Relaxed crystal structures

Fe3PtC (Pm-3m), relaxed in r2SCAN:
{"group": "Pm-3m", "cell": {"a": 3.864}, "sites": [["Pt", "1a", 0, 0, 0], ["C", "1b", 0.5, 0.5, 0.5], ["Fe", "3c", 0, 0.5, 0.5]]}
